Relaxed structures: Ca2SbAt

One point defect at a time was put into Ca2SbAt: At vacancy; He interstitial. The perfect cell has 28 atoms. Its lattice was held, and the atoms relaxed.

A neutral At vacancy in Ca2SbAt (R-3m), 28-atom cell, spin-polarized, relaxed in r2SCAN (VASP):
{"group": "R-3", "cell": {"a": 12.356, "c": 23.087}, "sites": [["At", "18f", 0.0474, 0.8096, 0.6667], ["Ca", "6c", 0, 0, 0.2328], ["Ca", "18f", 0.0475, 0.8096, 0.9008], ["Ca", "18f", 0.0482, 0.8098, 0.4333], ["Sb", "3b", 0, 0, 0.5], ["Sb", "18f", 0.0472, 0.8093, 0.166]]}

A neutral At vacancy in Ca2SbAt (R-3m), 28-atom cell, spin-polarized, relaxed in PBEsol (VASP):
{"group": "R-3", "cell": {"a": 12.189, "c": 22.642}, "sites": [["At", "18f", 0.0474, 0.8096, 0.6667], ["Ca", "6c", 0, 0, 0.2338], ["Ca", "18f", 0.0473, 0.8096, 0.9016], ["Ca", "18f", 0.0481, 0.8098, 0.4324], ["Sb", "3b", 0, 0, 0.5], ["Sb", "18f", 0.0471, 0.8093, 0.1661]]}

A neutral He interstitial in Ca2SbAt (R-3m), 28-atom cell, relaxed in r2SCAN (VASP):
{"group": "R3", "cell": {"a": 12.356, "c": 23.087}, "sites": [["At", "3a", 0, 0, 0.7877], ["At", "9b", 0.0436, 0.8075, 0.4531], ["At", "9b", 0.1242, 0.405, 0.787], ["Ca", "3a", 0, 0, 0.0198], ["Ca", "3a", 0, 0, 0.5526], ["Ca", "9b", 0.0473, 0.8052, 0.2199], ["Ca", "9b", 0.0478, 0.8117, 0.6875], ["Ca", "9b", 0.1428, 0.4317, 0.0195], ["Ca", "9b", 0.1446, 0.4292, 0.5546], ["He", "3a", 0, 0, 0.128], ["Sb", "3a", 0, 0, 0.283], ["Sb", "9b", 0.0481, 0.8098, 0.9555], ["Sb", "9b", 0.144, 0.4293, 0.2863]]}

A neutral He interstitial in Ca2SbAt (R-3m), 28-atom cell, relaxed in PBEsol (VASP):
{"group": "R3", "cell": {"a": 12.189, "c": 22.642}, "sites": [["At", "3a", 0, 0, 0.6448], ["At", "9b", 0.0444, 0.8077, 0.3101], ["At", "9b", 0.1239, 0.405, 0.6439], ["Ca", "3a", 0, 0, 0.4086], ["Ca", "3a", 0, 0, 0.8784], ["Ca", "9b", 0.0468, 0.8049, 0.076], ["Ca", "9b", 0.0474, 0.8117, 0.5451], ["Ca", "9b", 0.1427, 0.4321, 0.8773], ["Ca", "9b", 0.1455, 0.4295, 0.4111], ["He", "3a", 0, 0, 0.9879], ["Sb", "3a", 0, 0, 0.1401], ["Sb", "9b", 0.0485, 0.8101, 0.8128], ["Sb", "9b", 0.144, 0.4294, 0.1431]]}
